Relaxed structures from a DFT study of CH3CH2CH2CH2 adsorbed on Ir(211)

They can include metastable forms and reference structures, such as a clean host or a free molecule. Learned potentials proposed many of the starting structures, and made any amorphous part.

A slab (C4H9Ir72), relaxed in rev-vdW-DF2 with the first 36 atoms held:
85
Lattice="10.5678 0 0 -2.1136 10.3543 0 0 0 27.5" pbc="T T F"
Ir 9.511 0.863 6
Ir 7.397 2.589 6
Ir 5.284 4.314 6
Ir 3.17 6.04 6
Ir 1.057 7.766 6
Ir -1.057 9.492 6
Ir 3.523 0 6.788
Ir 1.409 1.726 6.788
Ir -0.705 3.451 6.788
Ir 7.75 5.177 6.788
Ir 5.636 6.903 6.788
Ir 3.523 8.629 6.788
Ir 5.988 0.863 7.575
Ir 3.875 2.589 7.575
Ir 1.761 4.314 7.575
Ir -0.352 6.04 7.575
Ir 8.102 7.766 7.575
Ir 5.988 9.492 7.575
Ir 0 0 8.363
Ir 8.454 1.726 8.363
Ir 6.341 3.451 8.363
Ir 4.227 5.177 8.363
Ir 2.114 6.903 8.363
Ir 0 8.629 8.363
Ir 2.466 0.863 9.151
Ir 0.352 2.589 9.151
Ir 8.806 4.314 9.151
Ir 6.693 6.04 9.151
Ir 4.579 7.766 9.151
Ir 2.466 9.492 9.151
Ir 7.045 0 9.938
Ir 4.932 1.726 9.938
Ir 2.818 3.451 9.938
Ir 0.705 5.177 9.938
Ir -1.409 6.903 9.938
Ir 7.045 8.629 9.938
Ir 9.498 0.84 10.719
Ir 7.379 2.569 10.718
Ir 5.266 4.296 10.715
Ir 3.155 6.023 10.72
Ir 1.042 7.748 10.72
Ir -1.07 9.472 10.717
Ir 1.391 1.701 11.454
Ir 9.839 3.42 11.455
Ir 7.729 5.152 11.455
Ir 5.615 6.878 11.456
Ir 3.503 8.604 11.457
Ir 1.389 10.328 11.457
Ir 5.998 0.871 12.268
Ir 3.888 2.586 12.262
Ir 1.766 4.322 12.255
Ir -0.343 6.044 12.253
Ir 8.103 7.773 12.255
Ir 5.99 9.508 12.268
Ir 0.005 0.001 13.147
Ir 8.45 1.718 13.138
Ir 6.347 3.458 13.127
Ir 2.113 6.905 13.146
Ir 4.227 5.177 13.151
Ir 0.001 8.627 13.15
Ir 2.447 0.845 13.772
Ir 0.339 2.576 13.776
Ir 8.799 4.303 13.777
Ir 6.682 6.018 13.776
Ir 4.572 7.751 13.783
Ir 2.461 9.482 13.783
Ir 4.855 1.683 14.514
Ir 2.747 3.38 14.496
Ir 0.644 5.1 14.503
Ir 9.102 6.827 14.498
Ir 7.008 8.534 14.493
Ir 4.87 10.265 14.553
H 5.561 2.353 16.184
H 8.09 2.525 16.198
C 7.61 0.427 16.489
H 8.645 0.051 16.584
H 6.614 4.528 16.764
C 7.555 1.887 16.924
H 4.85 10.146 17.124
C 6.163 2.443 17.164
C 6.124 3.915 17.537
H 5.092 4.275 17.654
H 5.601 1.818 17.877
H 8.117 1.98 17.876
H 6.656 4.081 18.488

A slab (C4H9Ir72), relaxed in rev-vdW-DF2 with the first 36 atoms held:
85
Lattice="10.5678 0 0 -2.1136 10.3543 0 0 0 27.5" pbc="T T F"
Ir 9.511 0.863 6
Ir 7.397 2.589 6
Ir 5.284 4.314 6
Ir 3.17 6.04 6
Ir 1.057 7.766 6
Ir -1.057 9.492 6
Ir 3.523 0 6.788
Ir 1.409 1.726 6.788
Ir -0.705 3.451 6.788
Ir 7.75 5.177 6.788
Ir 5.636 6.903 6.788
Ir 3.523 8.629 6.788
Ir 5.988 0.863 7.575
Ir 3.875 2.589 7.575
Ir 1.761 4.314 7.575
Ir -0.352 6.04 7.575
Ir 8.102 7.766 7.575
Ir 5.988 9.492 7.575
Ir 0 0 8.363
Ir 8.454 1.726 8.363
Ir 6.341 3.451 8.363
Ir 4.227 5.177 8.363
Ir 2.114 6.903 8.363
Ir 0 8.629 8.363
Ir 2.466 0.863 9.151
Ir 0.352 2.589 9.151
Ir 8.806 4.314 9.151
Ir 6.693 6.04 9.151
Ir 4.579 7.766 9.151
Ir 2.466 9.492 9.151
Ir 7.045 0 9.938
Ir 4.932 1.726 9.938
Ir 2.818 3.451 9.938
Ir 0.705 5.177 9.938
Ir -1.409 6.903 9.938
Ir 7.045 8.629 9.938
Ir 9.495 0.844 10.719
Ir 7.38 2.568 10.719
Ir 5.271 4.291 10.718
Ir 3.158 6.02 10.716
Ir 1.04 7.75 10.717
Ir -1.073 9.472 10.717
Ir 1.39 1.699 11.456
Ir 9.842 3.427 11.455
Ir 7.733 5.149 11.458
Ir 5.62 6.878 11.456
Ir 3.5 8.602 11.457
Ir 1.388 10.333 11.454
Ir 5.985 0.878 12.263
Ir 3.859 2.61 12.291
Ir 1.761 4.325 12.262
Ir -0.337 6.05 12.257
Ir 8.117 7.764 12.258
Ir 5.995 9.499 12.254
Ir 8.451 1.724 13.149
Ir 6.345 3.455 13.147
Ir 4.239 5.19 13.128
Ir 2.112 6.904 13.129
Ir 0.004 8.63 13.151
Ir -2.113 10.349 13.154
Ir 2.455 0.836 13.773
Ir 0.322 2.546 13.767
Ir 8.808 4.302 13.78
Ir 6.685 6.029 13.779
Ir 4.578 7.758 13.777
Ir 2.46 9.476 13.779
Ir 4.877 1.641 14.507
Ir 2.781 3.389 14.534
Ir 0.665 5.076 14.544
Ir 9.103 6.827 14.501
Ir 6.994 8.553 14.501
Ir 4.874 10.283 14.502
H 1.45 7.525 16.195
H 2.532 3.726 16.328
C 1.781 4.673 16.278
H 3.429 6.066 16.276
H 1.005 4.246 16.94
C 2.564 5.821 16.916
C 1.748 7.094 17.168
H -0.233 6.246 17.543
H 2.419 7.833 17.638
H 2.977 5.461 17.879
C 0.509 6.894 18.038
H 0.015 7.854 18.241
H 0.766 6.434 19.006

A slab (C4H9Ir72), relaxed in rev-vdW-DF2 with the first 36 atoms held:
85
Lattice="10.5678 0 0 -2.1136 10.3543 0 0 0 27.5" pbc="T T F"
Ir 9.511 0.863 6
Ir 7.397 2.589 6
Ir 5.284 4.314 6
Ir 3.17 6.04 6
Ir 1.057 7.766 6
Ir -1.057 9.492 6
Ir 3.523 0 6.788
Ir 1.409 1.726 6.788
Ir -0.705 3.451 6.788
Ir 7.75 5.177 6.788
Ir 5.636 6.903 6.788
Ir 3.523 8.629 6.788
Ir 5.988 0.863 7.575
Ir 3.875 2.589 7.575
Ir 1.761 4.314 7.575
Ir -0.352 6.04 7.575
Ir 8.102 7.766 7.575
Ir 5.988 9.492 7.575
Ir 0 0 8.363
Ir 8.454 1.726 8.363
Ir 6.341 3.451 8.363
Ir 4.227 5.177 8.363
Ir 2.114 6.903 8.363
Ir 0 8.629 8.363
Ir 2.466 0.863 9.151
Ir 0.352 2.589 9.151
Ir 8.806 4.314 9.151
Ir 6.693 6.04 9.151
Ir 4.579 7.766 9.151
Ir 2.466 9.492 9.151
Ir 7.045 0 9.938
Ir 4.932 1.726 9.938
Ir 2.818 3.451 9.938
Ir 0.705 5.177 9.938
Ir -1.409 6.903 9.938
Ir 7.045 8.629 9.938
Ir 9.495 0.842 10.719
Ir 7.382 2.57 10.719
Ir 5.267 4.295 10.717
Ir 3.158 6.02 10.715
Ir 1.04 7.75 10.717
Ir -1.077 9.474 10.719
Ir 1.384 1.703 11.458
Ir 9.844 3.426 11.456
Ir 7.727 5.153 11.456
Ir 5.619 6.878 11.454
Ir 3.501 8.601 11.457
Ir 1.387 10.334 11.457
Ir 5.994 0.871 12.254
Ir 3.869 2.603 12.259
Ir 1.767 4.332 12.259
Ir -0.341 6.041 12.265
Ir 8.126 7.755 12.288
Ir 6.005 9.491 12.263
Ir 0.003 0.006 13.148
Ir 2.117 6.902 13.125
Ir 0.009 8.642 13.128
Ir 8.453 1.722 13.15
Ir 6.335 3.451 13.153
Ir 4.226 5.181 13.151
Ir 2.457 0.853 13.78
Ir 0.339 2.586 13.781
Ir 8.771 4.276 13.768
Ir 6.666 6.025 13.772
Ir 4.566 7.758 13.779
Ir 2.459 9.49 13.777
Ir 4.868 1.661 14.501
Ir 2.752 3.383 14.503
Ir 9.103 6.854 14.531
Ir 6.973 8.559 14.505
Ir 4.874 10.284 14.501
Ir 0.612 5.112 14.556
H 1.665 7.487 16.055
C -0.032 6.148 16.265
H -1.128 6.675 16.315
H -0.311 8.886 16.639
C 0.961 7.162 16.841
H -0.295 5.33 16.961
H 2.003 9.735 17.134
C 0.302 8.415 17.43
H 1.567 6.651 17.609
C 1.329 9.417 17.947
H -0.396 8.125 18.236
H 0.842 10.318 18.346
H 1.949 8.983 18.747

A slab (C4H9Ir72), relaxed in rev-vdW-DF2 with the first 36 atoms held:
85
Lattice="10.5678 0 0 -2.1136 10.3543 0 0 0 27.5" pbc="T T F"
Ir 9.511 0.863 6
Ir 7.397 2.589 6
Ir 5.284 4.314 6
Ir 3.17 6.04 6
Ir 1.057 7.766 6
Ir -1.057 9.492 6
Ir 3.523 0 6.788
Ir 1.409 1.726 6.788
Ir -0.705 3.451 6.788
Ir 7.75 5.177 6.788
Ir 5.636 6.903 6.788
Ir 3.523 8.629 6.788
Ir 5.988 0.863 7.575
Ir 3.875 2.589 7.575
Ir 1.761 4.314 7.575
Ir -0.352 6.04 7.575
Ir 8.102 7.766 7.575
Ir 5.988 9.492 7.575
Ir 0 0 8.363
Ir 8.454 1.726 8.363
Ir 6.341 3.451 8.363
Ir 4.227 5.177 8.363
Ir 2.114 6.903 8.363
Ir 0 8.629 8.363
Ir 2.466 0.863 9.151
Ir 0.352 2.589 9.151
Ir 8.806 4.314 9.151
Ir 6.693 6.04 9.151
Ir 4.579 7.766 9.151
Ir 2.466 9.492 9.151
Ir 7.045 0 9.938
Ir 4.932 1.726 9.938
Ir 2.818 3.451 9.938
Ir 0.705 5.177 9.938
Ir -1.409 6.903 9.938
Ir 7.045 8.629 9.938
Ir 9.495 0.846 10.716
Ir 7.383 2.571 10.72
Ir 5.269 4.297 10.72
Ir 3.155 6.018 10.718
Ir 1.041 7.743 10.721
Ir -1.075 9.474 10.718
Ir 1.388 1.704 11.454
Ir 9.843 3.427 11.459
Ir 7.73 5.153 11.455
Ir 5.615 6.877 11.456
Ir 3.504 8.605 11.454
Ir 1.385 10.326 11.453
Ir 5.99 0.873 12.252
Ir 3.878 2.599 12.255
Ir 1.751 4.33 12.275
Ir -0.347 6.049 12.285
Ir 8.117 7.773 12.262
Ir 5.997 9.493 12.255
Ir 0.001 0.003 13.148
Ir 8.453 1.725 13.15
Ir 6.339 3.451 13.147
Ir 4.226 5.179 13.149
Ir 2.123 6.915 13.137
Ir -0.003 8.624 13.132
Ir 2.458 0.844 13.774
Ir 0.343 2.556 13.771
Ir 8.783 4.298 13.779
Ir 6.684 6.03 13.781
Ir 4.561 7.753 13.774
Ir 2.455 9.484 13.775
Ir 4.87 1.653 14.502
Ir 2.771 3.359 14.497
Ir 0.676 5.098 14.519
Ir 9.077 6.827 14.547
Ir 6.962 8.572 14.494
Ir 4.869 10.282 14.498
H 0.248 4.821 16.314
H -0.071 8.145 16.325
C -0.953 7.494 16.462
H 1.401 6.215 16.813
H 8.787 8.132 16.816
C 0.577 5.564 17.148
C -0.662 6.389 17.473
H 9.035 5.722 17.593
H 1.909 4.021 17.911
C 1.054 4.624 18.249
H -0.5 6.865 18.461
H 0.252 3.939 18.562
H 1.373 5.205 19.127

A slab (C4H9Ir72), relaxed in rev-vdW-DF2 with the first 36 atoms held:
85
Lattice="10.5678 0 0 -2.1136 10.3543 0 0 0 27.5" pbc="T T F"
Ir 9.511 0.863 6
Ir 7.397 2.589 6
Ir 5.284 4.314 6
Ir 3.17 6.04 6
Ir 1.057 7.766 6
Ir -1.057 9.492 6
Ir 3.523 0 6.788
Ir 1.409 1.726 6.788
Ir -0.705 3.451 6.788
Ir 7.75 5.177 6.788
Ir 5.636 6.903 6.788
Ir 3.523 8.629 6.788
Ir 5.988 0.863 7.575
Ir 3.875 2.589 7.575
Ir 1.761 4.314 7.575
Ir -0.352 6.04 7.575
Ir 8.102 7.766 7.575
Ir 5.988 9.492 7.575
Ir 0 0 8.363
Ir 8.454 1.726 8.363
Ir 6.341 3.451 8.363
Ir 4.227 5.177 8.363
Ir 2.114 6.903 8.363
Ir 0 8.629 8.363
Ir 2.466 0.863 9.151
Ir 0.352 2.589 9.151
Ir 8.806 4.314 9.151
Ir 6.693 6.04 9.151
Ir 4.579 7.766 9.151
Ir 2.466 9.492 9.151
Ir 7.045 0 9.938
Ir 4.932 1.726 9.938
Ir 2.818 3.451 9.938
Ir 0.705 5.177 9.938
Ir -1.409 6.903 9.938
Ir 7.045 8.629 9.938
Ir 9.496 0.844 10.717
Ir 7.384 2.571 10.72
Ir 5.268 4.297 10.72
Ir 3.156 6.018 10.718
Ir 1.044 7.744 10.72
Ir -1.075 9.475 10.72
Ir 1.39 1.703 11.453
Ir 9.844 3.425 11.456
Ir 7.728 5.153 11.454
Ir 5.617 6.877 11.457
Ir 3.505 8.605 11.454
Ir 1.384 10.324 11.456
Ir 5.991 0.872 12.252
Ir 3.879 2.598 12.257
Ir 1.748 4.332 12.281
Ir -0.35 6.051 12.265
Ir 8.117 7.776 12.259
Ir 5.998 9.492 12.256
Ir 6.34 3.451 13.147
Ir 4.231 5.18 13.148
Ir 2.121 6.914 13.139
Ir -0.007 8.62 13.138
Ir 0.003 0.001 13.152
Ir 8.455 1.725 13.153
Ir 2.458 0.846 13.776
Ir 0.343 2.559 13.773
Ir 8.788 4.292 13.77
Ir 6.692 6.033 13.781
Ir 4.563 7.752 13.775
Ir 2.46 9.481 13.776
Ir 4.873 1.65 14.503
Ir 2.771 3.363 14.499
Ir 0.683 5.104 14.514
Ir 6.971 8.571 14.499
Ir 4.874 10.281 14.498
Ir 9.095 6.8 14.556
H 0.692 5.395 16.403
C -0.839 7.042 16.534
H -0.183 7.928 16.531
H 8.804 4.46 16.733
H 0.251 3.005 17.081
C -0.14 5.824 17.108
H 8.824 7.276 17.121
C 9.518 4.684 17.546
C -0.301 3.417 17.943
H 0.531 6.122 17.94
H 9.574 2.64 18.296
H 8.914 5.053 18.395
H 0.427 3.613 18.746
